Relaxed crystal structures

TlPS3 (Immm), relaxed in PBE:
{"group": "Immm", "cell": {"a": 7.14, "b": 8.429, "c": 9.173}, "sites": [["Tl", "4g", 0, 0.248, 0], ["P", "4i", 0, 0, 0.3379], ["S", "4h", 0, 0.1858, 0.5], ["S", "8m", 0.2366, 0, 0.223]]}

CsZnP (P63/mmc), relaxed in PBE:
{"group": "P6_3/mmc", "cell": {"a": 4.144, "c": 11.722}, "sites": [["Cs", "2a", 0, 0, 0], ["Zn", "2d", "1/3", "2/3", 0.75], ["P", "2c", "1/3", "2/3", 0.25]]}
